Relaxed structures from a DFT study of the perfect screw dislocation in BAs (F-43m)

They can include metastable forms and reference structures, such as a clean host or a free molecule. Learned potentials proposed many of the starting structures, and made any amorphous part.

A clean dipole's atoms and cell (144 As and 144 B atoms), relaxed in r2SCAN:
288
Lattice="17.8736 -16.5966 1.6919 17.4708 16.5966 -1.6915 0 0 6.7669" pbc="T T T"
As 10.468 7.931 -0.744
B 24.191 8.663 -0.647
As 14.404 5.159 -0.474
B 22.234 5.902 -0.52
As 22.233 7.974 -0.511
B 12.429 8.605 -0.544
As 12.429 10.674 -0.482
As 20.28 5.204 -0.426
B 16.359 5.863 -0.418
As 16.353 7.934 -0.421
B 18.306 8.64 -0.405
B 20.243 11.421 -0.352
As 18.294 10.712 -0.331
B 14.379 11.373 -0.347
As 14.353 13.444 -0.182
As 20.202 13.495 -0.188
B 16.289 14.161 -0.116
As 1.687 -0.339 0.115
As 31.179 -0.394 0.21
B 33.117 0.326 0.187
B 3.623 0.378 0.18
B 10.611 -2.453 0.324
As 7.557 -0.316 0.325
As 3.599 2.447 0.348
B 5.547 3.147 0.486
As 5.548 5.215 0.547
As 26.366 -3.109 0.631
B 29.134 3.082 0.562
As 29.13 5.158 0.645
B 27.146 0.353 0.672
B 7.508 5.891 0.747
B 26.356 -5.186 0.755
As 27.166 2.412 0.752
B 8.684 -5.186 0.938
As 9.494 2.412 0.941
B 25.18 5.891 0.946
B 9.475 8.631 0.886
B 9.474 0.353 1.02
As 11.458 5.158 1.048
As 25.183 7.963 0.986
As 6.718 -5.856 1.127
As 8.694 -3.109 1.062
B 11.461 3.082 1.131
As 23.22 5.215 1.145
B 23.219 3.147 1.207
B 13.417 5.847 1.184
As 13.415 7.918 1.174
B 21.245 8.661 1.216
As 15.406 2.399 1.343
As 21.271 2.447 1.345
As 17.344 5.18 1.287
B 19.296 5.887 1.27
As 19.291 7.958 1.272
B 15.37 8.616 1.266
As 15.362 10.687 1.338
As 21.236 10.735 1.294
B 28.284 -2.454 1.368
As 25.229 -0.316 1.368
B 17.355 3.109 1.362
B 17.308 11.397 1.386
B 4.664 -2.38 1.483
As 13.507 -0.394 1.483
B 15.445 0.326 1.506
B 21.295 0.377 1.512
As 17.274 13.47 1.54
As 19.359 -0.34 1.578
B 19.211 14.187 1.557
As 17.476 -3.127 1.845
B 19.413 -2.41 1.828
As 34.108 -0.365 1.826
As 4.609 -0.317 1.846
B 0.701 0.351 1.842
B 13.57 -2.458 1.85
As 15.607 -14.198 2.042
B 17.556 -13.488 2.022
As 15.563 -5.909 2.046
B 17.51 -5.199 1.999
As 11.631 -3.167 2.018
As 23.346 -3.08 1.997
B 30.174 0.304 1.994
B 6.545 0.394 2.019
As 17.545 -11.416 2.097
B 19.497 -10.71 2.114
As 19.492 -8.638 2.113
B 15.571 -7.98 2.118
As 21.437 -5.862 2.091
B 25.268 -2.351 2.074
As 28.232 -0.422 2.116
B 13.618 -10.75 2.201
As 13.616 -8.679 2.211
B 21.446 -7.936 2.169
B 11.642 -5.236 2.193
B 23.391 -5.158 2.183
As 30.131 2.381 2.179
As 6.537 2.458 2.197
As 25.385 -8.633 2.399
B 28.138 5.859 2.396
B 9.677 -7.966 2.499
As 9.685 -5.894 2.536
As 27.357 -5.894 2.54
B 8.491 3.124 2.536
B 26.163 3.124 2.54
As 8.501 5.192 2.501
As 26.174 5.192 2.575
As 10.468 7.931 2.639
B 10.466 5.859 2.68
B 24.191 8.663 2.737
B 12.429 8.605 2.84
B 5.719 -5.158 2.893
B 29.314 -5.236 2.883
As 12.459 2.381 2.897
As 24.21 2.458 2.879
As 14.404 5.159 2.91
B 22.234 5.902 2.864
As 22.233 7.974 2.873
As 12.429 10.674 2.901
B 7.595 -2.351 3.002
As 10.56 -0.422 2.96
B 14.414 3.087 2.989
B 20.287 3.133 3.03
As 20.28 5.204 2.957
B 16.359 5.863 2.965
As 16.353 7.934 2.962
B 18.306 8.64 2.978
B 14.379 11.373 3.037
B 20.243 11.421 3.032
As 29.303 -3.167 3.058
As 5.674 -3.08 3.079
B 12.502 0.304 3.082
B 24.217 0.394 3.058
As 18.341 2.423 3.079
As 18.294 10.712 3.052
B 31.243 -2.458 3.226
As 22.282 -0.317 3.23
B 18.373 0.351 3.234
As 14.353 13.444 3.202
As 20.202 13.495 3.195
As 16.436 -0.365 3.25
B 16.289 14.161 3.267
B 16.491 -2.436 3.501
As 1.687 -0.339 3.498
As 14.554 -3.153 3.566
As 20.403 -3.102 3.573
B 22.336 -2.38 3.593
As 31.179 -0.394 3.594
B 33.117 0.326 3.57
B 3.623 0.378 3.564
As 18.542 -14.173 3.689
B 20.488 -13.463 3.738
As 18.495 -5.885 3.716
B 14.58 -5.224 3.731
B 20.444 -5.175 3.736
B 10.611 -2.454 3.708
As 7.557 -0.316 3.709
As 3.599 2.447 3.731
B 14.615 -13.51 3.779
As 20.481 -11.393 3.811
B 16.56 -10.734 3.803
As 16.554 -8.663 3.805
B 18.507 -7.957 3.79
As 14.605 -11.437 3.858
B 22.435 -10.694 3.905
As 22.434 -8.623 3.895
B 12.631 -7.991 3.928
As 12.63 -5.923 3.867
As 24.391 -5.856 3.949
B 5.547 3.147 3.869
B 29.134 3.082 3.945
As 5.548 5.215 3.931
B 24.392 -7.934 4.031
As 26.366 -3.109 4.014
As 29.13 5.158 4.028
As 10.67 -8.665 4.129
B 26.356 -5.186 4.138
B 27.146 0.353 4.056
As 27.166 2.412 4.135
B 7.508 5.891 4.131
B 8.684 -5.186 4.321
As 9.494 2.412 4.324
B 25.18 5.891 4.329
B 9.475 8.631 4.269
As 8.694 -3.109 4.445
B 9.474 0.353 4.404
As 11.458 5.158 4.432
As 25.183 7.963 4.369
As 6.718 -5.856 4.51
B 11.461 3.082 4.514
As 23.22 5.215 4.529
B 23.219 3.147 4.591
B 13.417 5.847 4.567
As 13.415 7.918 4.557
B 15.37 8.616 4.65
B 21.245 8.661 4.599
As 15.406 2.399 4.726
As 21.271 2.447 4.728
B 17.355 3.109 4.746
As 17.344 5.18 4.671
B 19.296 5.887 4.654
As 19.291 7.958 4.655
As 15.362 10.687 4.722
As 21.236 10.735 4.677
B 28.284 -2.454 4.752
As 25.229 -0.316 4.751
B 17.308 11.397 4.769
B 4.664 -2.38 4.866
As 13.507 -0.394 4.866
B 15.445 0.326 4.89
B 21.295 0.377 4.896
As 17.274 13.47 4.923
B 19.211 14.187 4.94
As 19.359 -0.34 4.961
As 17.476 -3.127 5.228
B 13.571 -2.458 5.234
B 19.413 -2.41 5.211
As 34.108 -0.365 5.21
As 4.609 -0.317 5.23
B 0.701 0.351 5.226
As 15.607 -14.198 5.425
B 17.556 -13.488 5.406
As 15.563 -5.909 5.43
B 17.51 -5.199 5.382
As 11.631 -3.167 5.402
As 23.346 -3.08 5.38
B 30.174 0.304 5.377
B 6.545 0.394 5.402
As 17.545 -11.416 5.481
B 19.497 -10.71 5.497
As 19.492 -8.638 5.496
B 15.571 -7.98 5.502
As 21.437 -5.862 5.474
B 25.268 -2.351 5.457
As 28.232 -0.423 5.499
B 13.618 -10.75 5.584
As 13.616 -8.679 5.594
B 21.446 -7.936 5.552
B 11.642 -5.236 5.576
B 23.391 -5.158 5.567
As 30.132 2.381 5.563
As 6.537 2.458 5.58
As 25.385 -8.633 5.782
B 28.138 5.859 5.779
B 9.677 -7.966 5.882
As 9.685 -5.894 5.92
As 27.357 -5.894 5.923
B 8.491 3.124 5.92
B 26.163 3.124 5.923
As 8.501 5.192 5.885
As 26.174 5.192 5.958
B 10.466 5.859 6.064
B 5.719 -5.158 6.277
B 29.314 -5.236 6.267
As 10.56 -0.422 6.344
As 12.459 2.381 6.281
As 24.21 2.458 6.263
As 29.303 -3.167 6.441
B 7.596 -2.351 6.386
B 24.217 0.394 6.441
B 14.414 3.086 6.372
B 20.287 3.133 6.414
As 5.674 -3.079 6.463
B 12.502 0.304 6.466
As 18.341 2.423 6.462
B 31.243 -2.458 6.609
As 16.436 -0.365 6.634
As 22.282 -0.317 6.613
B 18.373 0.351 6.617
As 14.554 -3.153 6.95
B 16.491 -2.436 6.884
As 20.403 -3.102 6.956
B 22.336 -2.38 6.977
As 18.542 -14.173 7.073
B 20.488 -13.463 7.121
As 18.495 -5.885 7.099
B 14.58 -5.224 7.115
B 20.444 -5.175 7.12
B 14.615 -13.51 7.162
As 14.605 -11.437 7.242
As 20.481 -11.393 7.194
B 16.56 -10.734 7.186
As 16.555 -8.663 7.189
B 18.507 -7.957 7.173
B 22.435 -10.694 7.288
As 22.434 -8.623 7.279
B 12.631 -7.991 7.311
As 12.63 -5.923 7.25
As 24.391 -5.856 7.333
B 24.392 -7.934 7.415
As 10.67 -8.665 7.512

A clean dipole's atoms and cell (144 As and 144 B atoms), relaxed in r2SCAN:
288
Lattice="17.9342 -16.6146 1.6917 17.4787 16.6146 -1.6915 0 0 6.7669" pbc="T T T"
B 25.454 8.648 -0.829
B 11.706 5.835 -0.551
As 11.706 7.907 -0.595
As 23.484 7.992 -0.645
As 21.527 5.229 -0.463
B 13.665 8.609 -0.48
B 19.551 8.67 -0.46
B 21.5 11.454 -0.492
As 15.654 5.175 -0.392
B 17.605 5.887 -0.389
As 17.596 7.96 -0.424
As 13.664 10.681 -0.449
As 19.543 10.745 -0.42
B 15.615 11.392 -0.38
B 15.68 3.103 -0.275
As 15.597 13.466 -0.269
B 17.537 14.187 -0.237
B 13.847 0.312 -0.026
B 34.424 0.338 0.006
As 17.481 16.262 -0.043
As 11.949 -0.412 0.057
B 4.916 0.4 0.071
As 21.7 -3.095 0.338
B 11.92 -2.493 0.312
As 4.826 2.461 0.312
B 30.433 3.067 0.338
B 23.644 -2.378 0.431
B 25.327 0.472 0.435
As 28.48 2.342 0.444
B 6.786 3.1 0.537
B 9.965 -5.284 0.632
As 9.983 -3.247 0.553
As 6.782 5.196 0.626
As 25.686 -5.885 0.756
B 26.443 5.883 0.764
As 26.454 7.953 0.802
As 7.982 -5.894 0.903
B 8.741 5.867 0.898
As 8.745 7.943 0.859
B 27.653 -5.232 1.037
As 24.458 5.279 1.025
As 27.663 -3.153 1.119
B 24.441 3.262 1.107
B 10.716 8.602 1.05
B 22.5 8.678 1.099
As 22.497 10.756 1.143
As 10.77 2.365 1.206
As 12.704 5.152 1.195
B 20.544 5.912 1.243
As 14.653 7.929 1.231
As 20.539 7.984 1.212
B 12.677 11.366 1.231
As 3.998 -3.079 1.331
B 29.616 -2.486 1.349
B 5.941 -2.346 1.262
As 22.509 2.478 1.348
B 12.724 3.078 1.318
As 18.592 5.203 1.312
B 14.661 5.857 1.27
B 16.607 8.638 1.267
As 16.599 10.71 1.303
B 18.548 11.423 1.301
B 18.613 3.129 1.425
As 18.521 13.495 1.418
As 16.671 2.412 1.456
As 29.555 -0.421 1.595
B 22.451 0.391 1.606
As 9.07 -0.47 1.681
As 14.798 -0.384 1.713
As 20.571 -0.326 1.692
B 10.937 0.303 1.664
B 16.732 0.339 1.665
B 31.496 0.312 1.681
B 1.924 0.368 1.689
As 5.87 -0.273 1.787
As 16.894 -14.202 1.898
B 18.835 -13.482 1.928
As 18.749 -3.12 1.935
B 14.841 -2.459 1.91
As 18.816 -11.409 2.04
As 16.827 -5.905 2.05
As 12.9 -3.177 2.009
B 20.686 -2.397 1.954
As 31.434 2.382 1.963
B 3.828 3.157 2.003
B 14.888 -10.761 2.082
B 20.767 -10.698 2.11
As 14.88 -8.688 2.121
As 20.765 -8.626 2.141
B 16.835 -7.978 2.085
B 12.906 -5.247 2.121
B 18.776 -5.193 2.052
As 12.93 -11.469 2.156
As 22.722 -5.85 2.21
B 8.971 -2.468 2.248
B 10.946 -8.008 2.302
B 22.722 -7.92 2.255
As 10.951 -5.945 2.29
As 24.703 -3.09 2.269
B 25.365 0.527 2.283
B 27.447 3.093 2.283
B 24.692 -5.174 2.368
As 7.755 2.52 2.357
As 27.454 5.166 2.37
B 25.455 8.654 2.559
B 6.986 -5.177 2.675
As 25.462 2.52 2.688
As 9.748 5.168 2.674
As 28.656 -5.948 2.754
As 6.996 -3.092 2.775
B 26.678 -2.467 2.796
B 7.659 0.527 2.761
B 9.741 3.094 2.761
B 11.71 5.847 2.835
B 23.484 5.923 2.774
As 11.707 7.921 2.791
As 23.486 7.992 2.759
As 21.527 5.229 2.929
B 13.666 8.614 2.904
B 19.549 8.667 2.922
As 13.662 10.685 2.935
B 21.495 11.447 2.887
As 30.606 -3.178 3.035
B 21.535 3.158 3.041
As 15.651 5.172 2.99
B 17.603 5.885 2.993
As 17.595 7.957 2.958
As 19.541 10.74 2.961
B 15.613 11.395 3.005
B 32.547 -2.46 3.134
B 2.979 -2.395 3.089
As 13.728 2.381 3.081
As 19.595 2.443 3.142
B 15.675 3.098 3.107
As 15.594 13.469 3.117
B 17.534 14.188 3.15
As 32.504 -0.384 3.331
As 23.577 -0.273 3.257
As 26.777 -0.469 3.364
As 11.848 -0.421 3.449
As 17.709 -0.352 3.396
As 2.864 -0.325 3.352
B 13.789 0.311 3.363
B 28.644 0.303 3.38
B 34.438 0.338 3.379
B 4.744 0.392 3.439
B 19.631 0.368 3.355
As 17.475 16.262 3.36
As 19.823 -14.172 3.594
B 15.903 -13.516 3.629
As 15.825 -3.148 3.621
B 17.765 -2.428 3.59
As 15.878 -11.442 3.745
B 17.831 -10.729 3.743
B 15.843 -5.222 3.732
As 21.704 -3.079 3.716
B 11.909 -2.486 3.695
As 4.802 2.478 3.696
B 30.431 3.078 3.728
As 21.755 -11.387 3.807
As 17.823 -8.656 3.778
B 13.895 -8.003 3.832
B 19.778 -7.945 3.814
As 13.893 -5.932 3.801
As 19.771 -5.87 3.773
B 21.728 -5.159 3.847
B 23.647 -2.346 3.783
As 28.477 2.365 3.838
B 11.94 -10.773 3.901
As 11.938 -8.703 3.946
As 9.956 -3.153 3.925
B 6.735 3.262 3.937
B 23.711 -10.694 3.962
As 23.713 -8.626 3.977
B 9.946 -5.232 4.008
As 6.752 5.279 4.019
As 25.688 -5.894 4.139
B 26.448 5.867 4.145
B 25.681 -7.966 4.178
As 26.452 7.942 4.183
As 8.748 7.952 4.245
As 7.98 -5.885 4.29
B 8.737 5.883 4.281
B 27.672 -5.284 4.411
As 24.488 5.196 4.418
B 10.716 8.61 4.446
As 27.689 -3.247 4.491
B 24.492 3.1 4.507
B 22.491 8.692 4.482
As 22.489 10.761 4.528
B 5.938 -2.378 4.613
B 7.621 0.472 4.609
As 10.774 2.342 4.6
As 12.703 5.146 4.579
B 20.539 5.915 4.626
As 14.653 7.928 4.614
As 20.536 7.987 4.595
B 16.609 8.638 4.65
B 12.678 11.368 4.62
As 3.993 -3.094 4.704
B 29.627 -2.493 4.732
As 22.533 2.462 4.732
B 12.727 3.066 4.705
As 18.588 5.205 4.695
B 14.66 5.854 4.654
As 16.601 10.712 4.686
B 18.553 11.425 4.684
As 16.666 2.413 4.837
B 18.607 3.132 4.807
As 18.53 13.501 4.801
As 29.655 -0.412 4.987
As 5.791 -0.313 5.017
B 16.717 0.338 5.038
B 22.623 0.401 4.974
As 14.797 -0.384 5.08
As 20.66 -0.323 5.067
B 10.871 0.27 5.127
B 31.553 0.312 5.071
B 1.929 0.368 5.099
As 16.899 -14.203 5.28
B 18.841 -13.486 5.311
As 18.758 -3.113 5.319
B 14.837 -2.459 5.288
B 20.703 -2.394 5.34
As 31.445 2.383 5.343
As 18.82 -11.413 5.423
As 16.829 -5.902 5.434
B 18.781 -5.188 5.436
As 12.898 -3.178 5.388
B 3.829 3.16 5.395
As 12.932 -11.463 5.542
B 14.889 -10.758 5.467
B 20.771 -10.704 5.493
As 14.882 -8.685 5.506
As 20.765 -8.632 5.524
B 16.837 -7.975 5.47
B 12.905 -5.249 5.5
B 22.725 -7.939 5.636
As 22.72 -5.863 5.591
As 24.681 -3.097 5.643
As 7.746 2.43 5.587
B 10.943 -8.01 5.674
As 10.947 -5.94 5.657
B 24.681 -5.179 5.747
B 8.964 -2.542 5.709
As 9.037 -0.518 5.691
B 27.419 3.08 5.699
As 27.441 5.158 5.762
As 9.735 5.157 6.05
B 6.974 -5.176 6.064
B 26.671 -2.543 6.102
As 26.743 -0.519 6.12
B 9.712 3.079 6.113
B 23.48 5.93 6.132
As 28.655 -5.937 6.154
As 6.975 -3.095 6.168
As 25.453 2.431 6.224
As 30.605 -3.177 6.423
B 21.535 3.159 6.417
B 32.544 -2.458 6.523
B 2.997 -2.396 6.471
As 13.738 2.384 6.468
As 19.594 2.443 6.516
As 32.503 -0.384 6.731
As 2.954 -0.324 6.744
B 28.577 0.27 6.684
B 19.635 0.368 6.713
As 17.703 -0.353 6.76
As 23.497 -0.313 6.794
As 19.822 -14.172 6.987
B 15.908 -13.513 7.01
As 15.821 -3.146 7.002
B 17.762 -2.427 6.969
As 15.881 -11.441 7.127
B 17.832 -10.729 7.124
B 15.84 -5.221 7.115
As 21.755 -11.385 7.199
As 17.823 -8.657 7.16
B 13.892 -8.004 7.216
B 19.777 -7.947 7.196
As 13.889 -5.931 7.184
As 19.769 -5.875 7.157
B 21.723 -5.169 7.23
B 11.932 -10.775 7.287
As 11.931 -8.698 7.33
B 23.709 -10.683 7.371
As 23.712 -8.619 7.381
B 25.683 -7.961 7.564

A clean dipole's atoms and cell (144 As and 144 B atoms), relaxed in r2SCAN:
288
Lattice="18.0752 -16.6233 1.6917 17.3498 16.6233 -1.6916 0 0 6.7669" pbc="T T T"
As 10.448 7.915 -0.733
B 12.433 8.519 -0.559
B 24.205 8.733 -0.598
As 20.283 5.227 -0.456
B 16.346 5.85 -0.454
B 22.241 5.944 -0.528
As 22.237 8.027 -0.484
As 12.442 10.546 -0.478
As 16.339 7.925 -0.418
B 18.288 8.653 -0.383
As 18.26 10.729 -0.264
B 14.35 11.348 -0.293
B 20.199 11.465 -0.252
As 14.338 13.436 -0.062
As 20.114 13.535 0.019
B 16.22 14.173 0.029
As 1.653 -0.329 0.258
B 33.141 0.305 0.339
B 3.586 0.401 0.334
As 31.193 -0.425 0.407
As 3.564 2.473 0.435
As 9.097 -3.107 0.519
B 25.096 -2.169 0.498
As 7.457 -0.258 0.461
B 5.508 3.199 0.563
As 5.506 5.26 0.572
B 9.423 0.381 0.72
B 29.143 3.081 0.671
As 29.152 5.152 0.697
B 7.473 5.926 0.7
B 8.88 -5.179 0.781
As 9.453 2.445 0.775
B 26.573 -5.179 0.888
B 27.153 0.409 0.931
As 27.171 2.461 0.903
B 9.445 8.622 0.909
As 26.778 -3.084 1.028
B 11.428 3.072 1.016
As 11.437 5.147 0.995
B 25.185 5.925 0.998
As 25.187 7.999 1.028
As 25.183 -0.206 1.079
As 23.22 5.259 1.143
B 13.404 5.811 1.143
As 6.864 -5.785 1.192
As 15.388 2.371 1.241
B 23.223 3.195 1.159
As 17.337 5.175 1.246
B 19.292 5.903 1.246
As 13.407 7.876 1.167
B 21.239 8.713 1.25
As 13.446 -0.439 1.292
As 21.277 2.474 1.267
B 17.345 3.099 1.28
As 19.285 7.98 1.287
B 15.353 8.599 1.277
As 19.368 -0.329 1.441
B 15.411 0.293 1.358
B 21.299 0.401 1.366
As 15.336 10.672 1.387
As 21.215 10.793 1.379
As 23.412 -3.016 1.546
B 17.266 11.408 1.46
As 17.553 -3.14 1.711
B 13.586 -2.497 1.748
B 19.456 -2.403 1.654
As 17.19 13.483 1.674
B 19.093 14.22 1.731
B 4.712 -2.355 1.82
B 17.629 -5.215 1.925
As 15.699 -5.951 1.997
As 21.578 -5.831 2.004
B 23.529 -5.081 2.041
As 34.15 -0.38 1.972
As 4.583 -0.291 2.014
B 0.66 0.357 1.977
As 15.759 -14.246 2.144
B 17.712 -13.52 2.105
As 17.702 -11.446 2.138
B 19.655 -10.718 2.137
As 19.648 -8.643 2.096
B 15.716 -8.024 2.108
B 21.602 -7.911 2.132
B 13.769 -10.81 2.242
As 13.771 -8.746 2.218
B 11.784 -5.356 2.246
B 30.102 0.254 2.224
B 6.524 0.379 2.195
B 32.099 3.049 2.184
B 9.986 -2.416 2.307
As 30.124 2.353 2.3
As 6.51 2.47 2.264
As 25.549 -8.624 2.359
As 9.813 -5.939 2.44
As 11.809 -3.331 2.444
B 8.469 3.146 2.43
As 8.468 5.218 2.435
B 28.153 5.847 2.436
B 9.808 -8.001 2.476
As 10.357 -0.352 2.484
As 27.525 -5.938 2.636
As 29.522 -3.331 2.632
As 28.069 -0.352 2.593
B 26.18 3.145 2.647
As 26.179 5.215 2.641
B 10.443 5.854 2.638
As 10.444 7.925 2.646
B 29.497 -5.356 2.83
B 27.698 -2.416 2.769
As 12.412 2.35 2.777
As 24.222 2.469 2.812
B 12.409 8.586 2.823
B 24.203 8.726 2.786
B 12.39 0.253 2.853
B 24.236 0.378 2.881
B 14.389 3.042 2.893
As 14.39 5.118 2.856
As 20.281 5.231 2.928
B 16.346 5.843 2.93
B 22.233 5.961 2.854
As 22.232 8.033 2.9
As 12.407 10.661 2.897
B 5.816 -5.081 3.035
As 18.341 2.43 2.99
B 20.288 3.157 2.955
As 16.341 7.919 2.966
B 18.288 8.647 3
As 16.437 -0.379 3.105
As 22.295 -0.292 3.063
B 18.373 0.357 3.099
As 18.257 10.72 3.119
B 14.34 11.362 3.084
B 20.189 11.462 3.131
B 31.298 -2.497 3.328
B 22.424 -2.356 3.256
As 14.253 13.432 3.292
As 14.7 -3.187 3.446
As 20.477 -3.09 3.366
B 16.582 -2.45 3.356
As 20.043 13.533 3.393
B 16.181 14.174 3.387
As 5.7 -3.016 3.53
As 18.623 -5.896 3.649
B 20.562 -5.16 3.637
As 1.656 -0.329 3.635
B 14.712 -5.276 3.678
B 33.123 0.292 3.717
B 3.587 0.401 3.71
As 18.704 -14.194 3.778
B 20.651 -13.466 3.813
As 20.645 -11.391 3.84
B 16.708 -10.776 3.838
As 16.702 -8.7 3.803
B 18.651 -7.972 3.768
As 31.158 -0.44 3.784
As 3.565 2.474 3.81
As 14.749 -11.493 3.912
B 22.597 -10.66 3.914
As 22.597 -8.586 3.869
B 12.794 -8.106 3.944
As 12.803 -6.078 3.863
As 24.577 -5.783 3.884
B 5.511 3.197 3.917
As 5.509 5.262 3.933
B 24.567 -7.886 3.982
As 9.066 -3.084 4.048
As 7.471 -0.206 3.998
As 10.809 -8.712 4.118
B 9.44 0.409 4.146
B 29.14 3.073 4.062
As 29.148 5.149 4.084
B 7.476 5.928 4.077
B 8.861 -5.178 4.188
As 9.458 2.461 4.173
B 26.593 -5.179 4.295
As 27.165 2.445 4.301
B 9.458 8.623 4.299
B 27.135 0.382 4.357
B 11.43 3.082 4.404
As 11.438 5.154 4.377
B 25.188 5.929 4.378
As 25.193 8.005 4.408
B 23.221 3.2 4.514
As 23.22 5.263 4.504
B 13.406 5.815 4.511
As 13.407 7.878 4.529
As 6.86 -5.804 4.583
As 26.81 -3.107 4.558
B 7.383 -2.169 4.578
As 25.169 -0.258 4.616
As 15.396 2.377 4.626
As 21.277 2.474 4.641
As 17.338 5.175 4.631
B 19.29 5.902 4.632
B 21.231 8.703 4.635
As 13.48 -0.425 4.669
B 15.429 0.305 4.739
B 21.299 0.401 4.743
B 17.348 3.102 4.664
As 19.281 7.975 4.673
B 15.352 8.601 4.655
As 19.365 -0.329 4.818
As 15.332 10.675 4.765
As 21.203 10.776 4.761
B 17.263 11.408 4.841
As 23.322 -3.054 5.047
B 19.455 -2.403 5.023
As 11.929 -3.342 5.054
As 17.536 -3.141 5.094
B 13.73 -2.474 5.085
As 17.173 13.483 5.058
B 19.092 14.22 5.128
B 4.566 -2.368 5.186
B 17.626 -5.215 5.31
As 34.144 -0.381 5.349
As 15.694 -5.949 5.387
As 21.565 -5.847 5.393
B 23.506 -5.112 5.447
B 25.106 -2.2 5.445
As 4.561 -0.274 5.397
B 0.661 0.352 5.358
As 15.751 -14.253 5.525
B 17.707 -13.526 5.488
As 17.699 -11.451 5.521
B 19.652 -10.724 5.521
As 19.643 -8.649 5.48
B 15.714 -8.023 5.497
B 21.593 -7.921 5.52
B 11.819 -5.333 5.545
B 13.767 -10.81 5.64
As 13.769 -8.747 5.622
B 30.13 0.257 5.607
B 6.465 0.55 5.587
B 32.106 3.046 5.567
As 25.556 -8.619 5.741
B 10.243 -2.444 5.656
As 30.137 2.354 5.685
As 6.476 2.56 5.652
As 9.841 -5.937 5.808
B 8.459 3.166 5.814
As 8.468 5.228 5.821
B 28.157 5.86 5.821
B 9.821 -8 5.852
As 10.426 -0.359 5.862
As 27.553 -5.937 6.034
As 28.138 -0.36 5.982
B 26.173 3.168 6.029
As 26.182 5.23 6.023
B 10.442 5.852 6.024
B 27.955 -2.444 6.188
B 12.418 0.259 6.236
As 12.424 2.356 6.158
As 24.189 2.561 6.191
As 14.389 5.133 6.239
B 29.531 -5.333 6.298
B 24.178 0.55 6.256
B 14.392 3.053 6.276
B 20.292 3.152 6.339
B 5.794 -5.112 6.397
B 7.394 -2.2 6.398
As 22.274 -0.273 6.446
As 18.342 2.426 6.374
As 16.432 -0.382 6.494
B 18.374 0.351 6.485
B 22.279 -2.367 6.657
As 29.641 -3.343 6.789
As 5.61 -3.054 6.796
As 20.406 -3.09 6.759
B 31.442 -2.474 6.759
B 16.545 -2.45 6.765
As 14.616 -3.191 6.859
As 18.62 -5.902 7.033
B 20.551 -5.159 7.021
B 14.704 -5.261 7.067
As 18.704 -14.198 7.161
B 20.654 -13.472 7.196
As 20.645 -11.397 7.224
B 16.709 -10.778 7.221
As 16.704 -8.704 7.186
B 18.65 -7.975 7.151
As 14.755 -11.503 7.295
B 22.602 -10.681 7.297
As 22.598 -8.601 7.252
B 12.773 -8.036 7.329
As 12.771 -5.962 7.255
As 24.572 -5.806 7.26
B 24.566 -7.901 7.366
As 10.808 -8.695 7.505
